Relaxed structures: Pnma LaInO3(110) on Pbcn CaNb2O6(100)

1 cell of LaInO3(110) on 2 of CaNb2O6(100), with [001] along [010]; the film is strained by +2.6% and +0.2% in the plane and −1.0% along its normal. The learned potential PET-MAD placed the film on the substrate, for up to three pairs of terminations. DFT then relaxed up to 6 Å on each side of the interface, with the rest of the substrate held and the rest of the film rigid, and the same atoms of each slab alone.

The interface (12 Ca, 16 In, 16 La, 24 Nb and 120 O atoms), relaxed in r2SCAN+rVV10:
188
Lattice="0 5.7365 0 -10.4126 0 0 0 0 56" pbc="T T F"
Ca -6.434 4.185 7.187
Ca -1.227 4.185 7.187
O -7.246 2.338 7.972
O -2.04 2.338 7.972
O -9.829 3.453 8.11
O -4.623 3.453 8.11
O -5.349 0.3 8.178
O -0.143 0.3 8.178
O -7.862 5.35 8.275
O -2.656 5.35 8.275
Nb -6.765 1.117 9.165
Nb -1.559 1.117 9.165
Nb -9.363 4.713 9.277
Nb -4.157 4.713 9.277
O -8.476 0.835 10.359
O -3.269 0.835 10.359
O -5.86 4.96 10.409
O -0.654 4.96 10.409
O -5.861 2.091 10.585
O -0.654 2.091 10.585
O -8.458 3.67 10.632
O -3.252 3.67 10.632
Nb -9.375 1.801 11.775
Nb -4.169 1.801 11.775
Nb -6.767 3.944 11.779
Nb -1.561 3.944 11.779
O -7.869 2.479 12.767
O -2.663 2.479 12.767
O -5.266 3.258 12.767
O -0.059 3.258 12.767
O -9.922 0.541 12.919
O -4.716 0.541 12.919
O -7.319 5.195 12.919
O -2.113 5.195 12.919
Ca -6.508 1.287 14.248
Ca -1.302 1.287 14.248
Ca -9.111 4.449 14.248
Ca -3.905 4.449 14.248
O -8.3 0.541 15.577
O -3.093 0.541 15.577
O -5.697 5.195 15.577
O -0.49 5.195 15.577
O -10.353 2.479 15.729
O -5.147 2.479 15.729
O -7.75 3.258 15.729
O -2.544 3.258 15.729
Nb -8.851 1.794 16.72
Nb -3.644 1.794 16.72
Nb -6.248 3.942 16.72
Nb -1.041 3.942 16.72
O -7.163 2.077 17.884
O -1.956 2.077 17.884
O -9.766 3.659 17.884
O -4.56 3.659 17.884
O -9.766 0.791 18.102
O -4.56 0.791 18.102
O -7.163 4.945 18.102
O -1.956 4.945 18.102
Nb -6.248 1.074 19.266
Nb -1.041 1.074 19.266
Nb -8.851 4.662 19.266
Nb -3.644 4.662 19.266
O -7.75 0.39 20.258
O -2.544 0.39 20.258
O -10.353 5.347 20.258
O -5.147 5.347 20.258
O -5.697 2.327 20.41
O -0.49 2.327 20.41
O -8.3 3.41 20.41
O -3.093 3.41 20.41
Ca -9.111 1.581 21.738
Ca -3.905 1.581 21.738
Ca -6.508 4.156 21.738
Ca -1.302 4.156 21.738
O -7.319 2.327 23.067
O -2.113 2.327 23.067
O -9.922 3.41 23.067
O -4.716 3.41 23.067
O -5.266 0.39 23.219
O -0.059 0.39 23.219
O -7.869 5.347 23.219
O -2.663 5.347 23.219
Nb -6.776 1.08 24.218
Nb -1.55 1.085 24.217
Nb -9.383 4.679 24.201
Nb -4.173 4.668 24.204
O -8.463 0.8 25.375
O -3.224 0.799 25.353
O -5.861 4.937 25.386
O -0.663 4.974 25.388
O -5.803 2.081 25.525
O -0.674 2.129 25.622
O -8.486 3.666 25.599
O -3.271 3.731 25.644
Nb -4.113 1.84 26.687
Nb -6.855 3.963 26.738
Nb -9.375 1.809 26.788
Nb -1.465 3.917 26.821
O -7.811 2.409 27.749
O -2.648 2.511 27.699
O -5.352 3.15 27.71
O -4.63 0.547 27.849
O -10.334 3.376 27.766
O -9.953 0.593 27.893
O -7.268 5.215 27.904
O -1.914 5.058 28.176
Ca -3.95 4.341 28.818
La -6.342 1.337 29.383
Ca -10.341 4.955 29.574
O -4.019 2.603 30.279
O -5.604 5.004 30.334
O -8.464 0.334 30.43
In -2.555 1.513 31.074
In -7.506 4.373 31.139
O -0.977 0.294 31.579
O -6.746 2.464 31.641
O -9.533 3.67 31.706
La -4.37 4.181 32.152
La -9.114 1.424 32.34
O -2.158 3.097 32.417
O -3.926 0.748 32.555
O -6.91 5.361 32.894
In -0.642 4.337 33.166
In -5.884 1.41 33.385
O -4.834 3.099 34.143
La -2.515 1.553 34.397
O -7.768 2.087 34.352
O -9.688 5.518 34.367
O -0.335 2.663 34.604
O -2.229 4.949 34.716
La -7.489 4.388 34.887
O -5.252 0.304 35.138
In -9.338 1.476 35.743
In -4.132 4.346 35.745
O -3.01 2.614 36.401
O -6.014 3.695 36.714
La -0.816 4.258 36.678
O -7.846 0.357 36.887
O -9.044 3.217 36.986
O -0.486 0.836 37.151
La -5.653 1.375 37.192
O -3.476 5.477 37.47
In -2.348 1.476 38.126
In -7.552 4.345 38.127
O -1.219 3.213 38.782
La -9.456 1.58 39.06
O -4.211 2.115 39.1
O -6.061 5.47 39.269
O -7.263 2.595 39.366
O -9.093 4.995 39.54
La -3.876 4.43 39.575
O -1.689 0.338 39.852
In -5.769 1.476 40.51
In -0.563 4.346 40.511
O -9.854 2.614 41.168
La -7.66 4.258 41.445
O -2.445 3.695 41.481
O -4.277 0.357 41.654
O -5.475 3.217 41.753
O -7.33 0.836 41.918
La -2.085 1.375 41.959
O -10.32 5.477 42.237
In -9.192 1.476 42.893
In -3.983 4.345 42.894
O -8.092 3.209 43.481
La -5.832 1.548 43.774
O -0.685 2.113 43.87
O -2.527 5.519 44.035
O -3.675 2.628 44.186
La -0.37 4.425 44.284
O -5.561 4.971 44.266
O -8.554 0.3 44.59
In -7.441 4.313 45.171
In -2.218 1.496 45.409
O -6.411 2.56 45.795
O -9.254 3.563 46.217
La -4.172 4.288 46.238
O -0.652 0.333 46.302
O -1.884 3.387 46.487
O -3.9 0.837 46.646
La -8.868 1.248 46.741
O -6.77 5.476 46.938
In -5.633 1.597 47.51
In -0.396 4.346 47.488
O -5.051 3.5 48.237
O -7.462 1.976 48.564
O -9.377 5.094 48.666
La -7.241 4.208 48.816

The strained slab of Pnma LaInO3(110) alone (16 In, 16 La and 48 O atoms), relaxed in r2SCAN+rVV10:
80
Lattice="0 5.7365 0 -10.4126 0 0 0 0 32" pbc="T T F"
La -6.028 1.327 6.53
O -3.887 2.231 6.596
O -5.845 4.82 6.739
O -8.264 0.619 7.073
In -2.487 1.49 7.807
In -7.679 4.458 7.795
O -6.546 2.62 8.376
La -4.44 4.14 8.597
O -9.419 3.701 8.659
O -1.015 0.517 8.818
O -4.083 0.717 9.039
O -2.244 3.205 8.998
La -9.142 1.418 9.064
O -6.895 5.435 9.499
In -0.683 4.365 9.896
In -5.877 1.451 10.139
O -4.754 3.162 10.724
La -2.521 1.564 11.034
O -7.752 2.104 11.039
O -9.642 5.495 11.128
O -0.371 2.66 11.277
O -2.22 4.99 11.428
La -7.486 4.412 11.526
O -5.207 0.336 11.812
In -9.323 1.479 12.415
In -4.117 4.349 12.416
O -2.996 2.617 13.073
La -0.801 4.261 13.35
O -5.999 3.698 13.386
O -7.832 0.36 13.559
O -9.029 3.22 13.658
O -0.472 0.839 13.823
La -5.639 1.378 13.864
O -3.462 5.48 14.142
In -2.333 1.479 14.797
In -7.537 4.348 14.799
O -1.204 3.216 15.454
La -9.442 1.583 15.732
O -4.196 2.118 15.771
O -6.047 5.473 15.941
O -7.248 2.598 16.038
La -3.862 4.433 16.247
O -9.079 4.998 16.211
O -1.674 0.341 16.523
In -5.755 1.479 17.182
In -0.548 4.349 17.183
O -9.84 2.617 17.84
La -7.645 4.261 18.116
O -2.431 3.698 18.153
O -4.263 0.36 18.326
O -5.461 3.22 18.425
O -7.316 0.839 18.59
La -2.07 1.378 18.63
O -10.306 5.48 18.909
In -9.177 1.479 19.564
In -3.969 4.348 19.566
O -8.078 3.212 20.152
La -5.817 1.551 20.446
O -0.671 2.116 20.542
O -2.512 5.522 20.707
O -3.66 2.631 20.858
O -5.546 4.974 20.938
La -0.356 4.428 20.956
O -8.54 0.303 21.262
In -7.427 4.316 21.843
In -2.203 1.499 22.081
O -6.396 2.563 22.467
O -9.24 3.566 22.889
La -4.157 4.292 22.91
O -0.638 0.336 22.974
O -1.87 3.389 23.159
O -3.885 0.84 23.317
La -8.854 1.251 23.413
O -6.755 5.479 23.61
In -5.619 1.6 24.182
In -0.381 4.349 24.16
O -5.036 3.503 24.909
O -7.447 1.979 25.235
O -9.363 5.097 25.338
La -7.227 4.211 25.488

The interface (12 Ca, 16 In, 16 La, 24 Nb and 120 O atoms), relaxed in r2SCAN+rVV10:
188
Lattice="0 5.7365 0 -10.4126 0 0 0 0 56" pbc="T T F"
Ca -6.434 4.185 6.823
Ca -1.227 4.185 6.823
O -7.246 2.338 7.608
O -2.04 2.338 7.608
O -9.829 3.453 7.745
O -4.623 3.453 7.745
O -5.349 0.3 7.813
O -0.143 0.3 7.813
O -7.862 5.35 7.911
O -2.656 5.35 7.911
Nb -6.765 1.117 8.801
Nb -1.559 1.117 8.801
Nb -9.363 4.713 8.912
Nb -4.157 4.713 8.912
O -8.476 0.835 9.994
O -3.269 0.835 9.994
O -5.86 4.96 10.045
O -0.654 4.96 10.045
O -5.861 2.091 10.221
O -0.654 2.091 10.221
O -8.458 3.67 10.268
O -3.252 3.67 10.268
Nb -9.375 1.801 11.411
Nb -4.169 1.801 11.411
Nb -6.767 3.944 11.415
Nb -1.561 3.944 11.415
O -7.869 2.479 12.403
O -2.663 2.479 12.403
O -5.266 3.258 12.403
O -0.059 3.258 12.403
O -9.922 0.541 12.555
O -4.716 0.541 12.555
O -7.319 5.195 12.555
O -2.113 5.195 12.555
Ca -6.508 1.287 13.884
Ca -1.302 1.287 13.884
Ca -9.111 4.449 13.884
Ca -3.905 4.449 13.884
O -8.3 0.541 15.212
O -3.093 0.541 15.212
O -5.697 5.195 15.212
O -0.49 5.195 15.212
O -10.353 2.479 15.365
O -5.147 2.479 15.365
O -7.75 3.258 15.365
O -2.544 3.258 15.365
Nb -8.851 1.794 16.356
Nb -3.644 1.794 16.356
Nb -6.248 3.942 16.356
Nb -1.041 3.942 16.356
O -7.163 2.077 17.52
O -1.956 2.077 17.52
O -9.766 3.659 17.52
O -4.56 3.659 17.52
O -9.766 0.791 17.738
O -4.56 0.791 17.738
O -7.163 4.945 17.738
O -1.956 4.945 17.738
Nb -6.248 1.074 18.902
Nb -1.041 1.074 18.902
Nb -8.851 4.662 18.902
Nb -3.644 4.662 18.902
O -7.75 0.39 19.893
O -2.544 0.39 19.893
O -10.353 5.347 19.893
O -5.147 5.347 19.893
O -5.697 2.327 20.046
O -0.49 2.327 20.046
O -8.3 3.41 20.046
O -3.093 3.41 20.046
Ca -9.111 1.581 21.374
Ca -3.905 1.581 21.374
Ca -6.508 4.156 21.374
Ca -1.302 4.156 21.374
O -7.319 2.327 22.703
O -2.113 2.327 22.703
O -9.922 3.41 22.703
O -4.716 3.41 22.703
O -5.266 0.39 22.855
O -0.059 0.39 22.855
O -7.869 5.347 22.855
O -2.663 5.347 22.855
Nb -1.575 1.048 23.824
Nb -9.364 4.653 23.849
Nb -6.775 1.08 23.855
Nb -4.17 4.656 23.851
O -8.456 0.778 25.003
O -3.277 0.781 25.047
O -5.841 4.934 25.03
O -0.643 4.92 24.962
O -0.691 2.015 25.239
O -3.279 3.631 25.22
O -8.42 3.655 25.205
O -5.842 2.072 25.268
Nb -9.452 1.709 26.409
Nb -6.76 3.885 26.361
Nb -1.539 3.899 26.351
Nb -4.135 1.774 26.462
O -7.868 2.42 27.316
O -0.015 3.254 27.298
O -2.725 2.562 27.437
O -2.022 5.213 27.419
O -5.314 3.213 27.494
O -9.831 0.483 27.596
O -7.295 5.13 27.55
O -4.727 0.559 27.674
Ca -3.7 4.474 28.619
Ca -9.133 4.328 28.75
La -6.764 1.295 29.081
O -8.184 2.761 30.094
O -8.084 5.696 30.292
O -3.347 5.176 30.634
In -2.445 1.067 31.481
In -7.491 4.078 31.513
O -0.982 2.469 31.778
La -9.299 1.247 32.122
O -4.24 1.9 32.144
O -6.017 4.967 32.633
O -7.278 2.296 32.729
La -3.819 4.106 32.76
O -9.12 4.633 32.756
O -1.662 5.555 33.01
In -5.701 1.123 33.581
In -0.5 3.855 33.618
O -9.829 2.133 34.309
O -2.358 3.222 34.584
La -7.579 3.863 34.687
O -4.187 5.691 34.784
O -5.381 2.787 34.927
O -7.224 0.435 35.086
La -1.97 0.923 35.138
O -10.263 5.022 35.396
In -9.112 1.031 36.039
In -3.906 3.901 36.038
O -7.991 2.763 36.696
La -5.796 1.119 36.973
O -0.582 1.682 37.009
O -2.414 5.019 37.182
O -3.612 2.16 37.281
O -5.467 4.541 37.446
La -0.221 4.001 37.486
O -8.457 5.636 37.765
In -2.12 1.031 38.422
In -7.328 3.901 38.42
O -6.199 2.164 39.077
O -9.191 3.261 39.395
La -4.024 3.796 39.355
O -0.629 5.643 39.563
O -1.83 2.782 39.661
O -3.661 0.382 39.834
La -8.857 0.947 39.87
O -6.669 5.039 40.146
In -5.543 1.031 40.806
In -0.337 3.901 40.805
O -4.422 2.763 41.463
La -2.228 1.119 41.739
O -7.426 1.682 41.776
O -9.258 5.019 41.949
O -0.043 2.16 42.048
O -1.898 4.541 42.213
La -7.065 4.001 42.253
O -4.888 5.636 42.532
In -8.964 1.031 43.189
In -3.76 3.901 43.187
O -2.628 2.139 43.872
La -0.498 3.776 44.088
O -5.613 3.279 44.158
O -7.42 5.678 44.231
O -8.707 2.821 44.437
La -5.237 0.956 44.626
O -0.076 0.348 44.666
O -3.085 5.008 44.881
In -7.178 4.008 45.505
In -1.944 0.936 45.642
O -0.858 2.696 46.242
La -9.024 1.337 46.602
O -3.802 1.58 46.57
O -5.644 5.124 46.639
O -6.872 2.263 46.682
O -8.642 4.806 46.934
La -3.583 3.929 46.989
O -1.558 5.355 47.409
In -0.072 4.032 47.697
In -5.452 1.217 47.939
O -9.287 2.694 48.586
O -4.957 3.117 48.713
La -7.093 3.966 48.794
O -6.75 0.355 49.219

The strained slab of Pnma LaInO3(110) alone (16 In, 16 La and 48 O atoms), relaxed in r2SCAN+rVV10:
80
Lattice="0 5.7365 0 -10.4126 0 0 0 0 33.6" pbc="T T F"
O -6.106 3.197 7.196
La -5.755 1.075 7.572
O -7.889 0.227 7.681
O -3.586 5.537 7.808
In -7.414 4.07 8.468
In -2.367 1.133 8.682
O -0.88 2.449 8.996
La -9.26 1.056 9.425
O -4.206 1.91 9.468
O -6.001 5.119 9.725
O -7.224 2.261 9.773
La -3.864 4.182 9.812
O -9.071 4.441 9.832
O -1.627 5.53 10.158
In -0.511 3.794 10.76
In -5.692 1.134 10.887
O -9.795 2.13 11.527
O -2.384 3.202 11.733
La -7.628 3.82 11.796
O -4.178 5.678 11.981
O -7.261 0.404 12.236
O -5.441 2.8 12.165
La -1.973 0.91 12.304
O -10.233 4.999 12.527
In -9.112 1.018 13.218
In -3.906 3.888 13.217
O -7.991 2.75 13.875
La -5.796 1.106 14.152
O -0.582 1.669 14.188
O -2.414 5.006 14.361
O -3.612 2.147 14.46
O -5.467 4.528 14.625
La -0.221 3.988 14.666
O -8.457 5.623 14.944
In -2.12 1.018 15.601
In -7.328 3.888 15.599
O -6.199 2.151 16.256
La -4.024 3.783 16.534
O -9.191 3.248 16.573
O -0.629 5.63 16.743
O -1.831 2.769 16.84
O -3.661 0.369 17.014
La -8.857 0.934 17.049
O -6.669 5.026 17.325
In -5.544 1.018 17.985
In -0.337 3.888 17.984
O -4.422 2.75 18.642
La -2.228 1.106 18.919
O -7.426 1.669 18.955
O -9.258 5.006 19.128
O -0.043 2.147 19.227
La -7.065 3.988 19.433
O -1.898 4.528 19.392
O -4.888 5.623 19.711
In -8.964 1.018 20.368
In -3.76 3.888 20.366
O -2.629 2.126 21.051
O -5.613 3.266 21.337
La -0.498 3.763 21.267
O -7.421 5.665 21.41
O -8.707 2.808 21.616
O -0.076 0.335 21.845
La -5.237 0.943 21.805
O -3.085 4.995 22.06
In -7.178 3.995 22.684
In -1.944 0.923 22.821
O -0.859 2.683 23.421
O -3.802 1.567 23.75
La -9.024 1.324 23.781
O -5.645 5.111 23.818
O -6.872 2.25 23.861
O -8.642 4.794 24.113
La -3.583 3.916 24.168
O -1.558 5.342 24.588
In -0.072 4.019 24.876
In -5.452 1.204 25.118
O -9.287 2.681 25.765
O -4.957 3.104 25.892
La -7.093 3.953 25.973
O -6.751 0.342 26.398
